Relaxed surfaces of ZrHf2C2 (C2/m)

Miller indices refer to the conventional cell with roughly a = 5.7 Å, b = 9.8 Å, c = 5.7 Å, beta = 109.5°. A slab's termination, or an adsorbate's site, needn't be the most stable one. Unless it was free, the lattice is the bulk crystal's, which may come from another functional.

A (001) slab (8 C, 8 Hf and 4 Zr atoms), relaxed in RPBE with the first 10 atoms held:
20
Lattice="5.7444 0 0 -2.8386 4.9941 0 0 0 24.4575" pbc="T T F"
Zr 0.031 0.053 6.259
Hf 2.887 1.7 6.37
Hf 0.052 3.35 6.37
C 1.948 0.029 7.559
C -0.938 1.708 7.559
C 1.96 3.369 7.552
Hf 3.922 0.041 8.847
Hf -1.903 3.43 8.847
Zr 0.949 1.631 8.91
C 0 0 10.289
Zr 1.954 3.358 11.603
Hf 4.802 1.552 11.723
Hf -1.024 4.941 11.723
C 0.954 1.64 12.968
C 3.808 3.28 12.983
C 0.97 4.931 12.983
Hf 2.807 1.694 14.253
Hf 0.086 3.278 14.253
Zr 2.823 4.852 14.371
C 1.887 3.244 15.416

A (001) slab (8 C, 8 Hf and 4 Zr atoms), relaxed in RPBE with the first 10 atoms held:
20
Lattice="5.7444 0 0 -2.8386 4.9941 0 0 0 24.4575" pbc="T T F"
C 1.895 3.257 6.517
Zr 2.832 4.866 7.562
Hf 2.816 1.703 7.678
Hf 0.089 3.289 7.678
C 0.948 1.629 8.959
C 3.838 3.29 8.959
C 0.964 4.963 8.959
Hf 4.809 1.564 10.226
Hf -1.017 4.953 10.226
Zr 1.957 3.363 10.289
C 2.904 4.991 11.631
Hf 3.914 0.032 13.072
Zr 0.944 1.622 13.052
Hf -1.906 3.418 13.072
C 1.943 0.015 14.377
C -0.947 1.697 14.377
C 1.954 3.359 14.379
Hf 2.885 1.69 15.563
Hf 0.044 3.344 15.563
Zr 0.022 0.037 15.671

A (001) slab with CO added as an adsorbate (25 C, 24 Hf, 1 O and 12 Zr atoms), relaxed in RPBE with the first 30 atoms held:
62
Lattice="-8.583 4.9941 0 -0.0673 -9.9882 0 0 0 24.4575" pbc="T T F"
Zr -8.619 -4.941 6.259
Zr -2.875 -4.941 6.259
Zr -5.714 0.053 6.259
Hf -2.924 -8.288 6.37
Hf -5.76 -6.638 6.37
Hf -5.763 -3.294 6.37
Hf -8.599 -1.644 6.37
Hf -2.854 -1.644 6.37
Hf -8.601 1.7 6.37
C -1.005 -8.28 7.559
C -3.852 -6.62 7.552
C -6.702 -4.966 7.559
C -0.958 -4.966 7.559
C -3.844 -3.286 7.559
C -6.69 -1.625 7.552
C -0.946 -1.625 7.552
C -3.796 0.029 7.559
C -6.682 1.708 7.559
Hf -1.97 -6.558 8.847
Hf -4.728 -4.953 8.847
Hf -4.809 -1.564 8.847
Hf -7.566 0.041 8.847
Hf -1.822 0.041 8.847
Hf -7.647 3.43 8.847
Zr -7.701 -3.363 8.91
Zr -1.957 -3.363 8.91
Zr -4.795 1.631 8.91
C -2.906 -4.994 10.289
C -5.744 0 10.289
C 0 0 10.289
Zr -3.851 -6.622 11.62
Zr -6.691 -1.638 11.61
Zr -0.949 -1.63 11.625
Hf -1.004 -8.444 11.741
Hf -1.09 -5.062 11.707
Hf -6.845 -5.03 11.723
Hf -3.858 -3.451 11.718
Hf -3.925 -0.045 11.714
Hf -6.676 1.563 11.714
C -1.943 -3.363 12.91
C -1.976 -6.69 13.016
C -4.85 -5.037 12.977
C -7.703 -3.367 13
C -4.839 -1.724 12.99
C -7.681 -0.076 13.002
C -1.934 -0.054 13.009
C -4.782 1.648 12.966
C -7.661 3.298 12.983
Hf -3.005 -8.278 14.248
Hf -5.717 -6.685 14.232
Hf -0.074 -3.342 14.157
Hf -2.872 -1.736 14.195
Hf -5.854 -3.311 14.254
Hf -8.535 -1.724 14.26
Zr -2.934 -5.089 14.449
Zr -5.816 -0.157 14.362
Zr -0.118 -0.19 14.371
C -3.928 -6.735 15.407
C -6.731 -1.746 15.427
C -1.037 -1.875 15.614
C -1.777 -3.034 15.748
O -1.265 -4.343 15.806

A (001) slab with CO added as an adsorbate (25 C, 24 Hf, 1 O and 12 Zr atoms), relaxed in RPBE with the first 30 atoms held:
62
Lattice="-8.583 4.9941 0 -0.0673 -9.9882 0 0 0 24.4575" pbc="T T F"
C -3.917 -6.731 6.517
C -6.755 -1.737 6.517
C -1.011 -1.737 6.517
Zr -2.98 -5.122 7.562
Zr -5.819 -0.128 7.562
Zr -0.074 -0.128 7.562
Hf -5.835 -3.292 7.678
Hf -0.09 -3.292 7.678
Hf -8.562 -1.705 7.678
Hf -2.817 -1.705 7.678
Hf -2.929 1.703 7.678
Hf -5.656 3.289 7.678
C -1.973 -6.698 8.959
C -4.848 -5.026 8.959
C -7.702 -3.365 8.959
C -1.958 -3.365 8.959
C -4.812 -1.704 8.959
C -7.687 -0.032 8.959
C -1.942 -0.032 8.959
C -4.796 1.629 8.959
C -7.651 3.29 8.959
Hf -1.003 -8.424 10.226
Hf -6.828 -5.035 10.226
Hf -1.084 -5.035 10.226
Hf -3.842 -3.43 10.226
Hf -3.922 -0.041 10.226
Hf -6.68 1.564 10.226
Zr -3.855 -6.625 10.289
Zr -6.693 -1.631 10.289
Zr -0.949 -1.631 10.289
C -2.905 -4.998 11.637
C -5.748 -0.003 11.637
C -8.581 4.992 11.636
Zr -7.7 -3.385 13.023
Zr -1.962 -3.364 13.041
Zr -4.804 1.631 13.049
Hf -1.964 -6.561 13.089
Hf -4.729 -4.955 13.081
Hf -4.812 -1.574 13.074
Hf -7.577 0.028 13.087
Hf -1.832 0.032 13.074
Hf -7.654 3.411 13.075
C -1.026 -8.298 14.36
C -3.858 -6.626 14.389
C -6.704 -4.983 14.358
C -0.978 -4.948 14.383
C -3.83 -3.295 14.371
C -6.683 -1.624 14.361
C -0.963 -1.647 14.365
C -3.804 0.025 14.37
C -6.687 1.702 14.385
Hf -2.945 -8.302 15.58
Hf -5.769 -6.644 15.581
Hf -5.794 -3.286 15.591
Hf -0.034 -3.309 15.569
Hf -8.554 -1.734 15.614
Hf -2.862 -1.659 15.563
Zr -8.617 -4.923 15.687
Zr -2.862 -4.935 15.673
Zr -5.702 0.058 15.68
C -7.676 -3.204 16.896
O -7.023 -4.297 17.299

A (001) slab with CO added as an adsorbate (25 C, 24 Hf, 1 O and 12 Zr atoms), relaxed in RPBE with the first 30 atoms held:
62
Lattice="-8.583 4.9941 0 -0.0673 -9.9882 0 0 0 24.4575" pbc="T T F"
Zr -8.619 -4.941 6.259
Zr -2.875 -4.941 6.259
Zr -5.714 0.053 6.259
Hf -2.924 -8.288 6.37
Hf -5.76 -6.638 6.37
Hf -5.763 -3.294 6.37
Hf -8.599 -1.644 6.37
Hf -2.854 -1.644 6.37
Hf -8.601 1.7 6.37
C -1.005 -8.28 7.559
C -3.852 -6.62 7.552
C -6.702 -4.966 7.559
C -0.958 -4.966 7.559
C -3.844 -3.286 7.559
C -6.69 -1.625 7.552
C -0.946 -1.625 7.552
C -3.796 0.029 7.559
C -6.682 1.708 7.559
Hf -1.97 -6.558 8.847
Hf -4.728 -4.953 8.847
Hf -4.809 -1.564 8.847
Hf -7.566 0.041 8.847
Hf -1.822 0.041 8.847
Hf -7.647 3.43 8.847
Zr -7.701 -3.363 8.91
Zr -1.957 -3.363 8.91
Zr -4.795 1.631 8.91
C -2.906 -4.994 10.289
C -5.744 0 10.289
C 0 0 10.289
Zr -3.857 -6.629 11.623
Zr -0.951 -1.634 11.593
Hf -1.009 -8.433 11.717
Hf -6.832 -5.045 11.717
Hf -1.089 -5.046 11.713
Hf -3.849 -3.441 11.713
Zr -6.696 -1.635 11.65
Hf -3.932 -0.053 11.716
Hf -6.686 1.55 11.717
C -1.998 -6.707 12.997
C -4.843 -5.051 12.997
C -1.953 -3.356 12.953
C -7.692 -3.348 12.997
C -4.849 -1.71 13.016
C -7.673 -0.066 13.016
C -1.933 -0.06 12.976
C -4.795 1.632 12.989
C -7.68 3.284 12.976
Hf -5.825 -3.321 14.216
Hf -0.103 -3.293 14.232
Hf -8.592 -1.711 14.216
Hf -2.812 -1.716 14.232
Zr -5.811 -0.115 14.326
Hf -2.938 1.698 14.251
Hf -5.655 3.279 14.252
Zr -2.986 -5.133 14.373
Zr -0.087 -0.149 14.356
C -3.922 -6.74 15.422
C -1.021 -1.755 15.41
C -6.796 -1.807 15.685
C -6.799 -1.818 17.005
O -6.799 -1.823 18.184
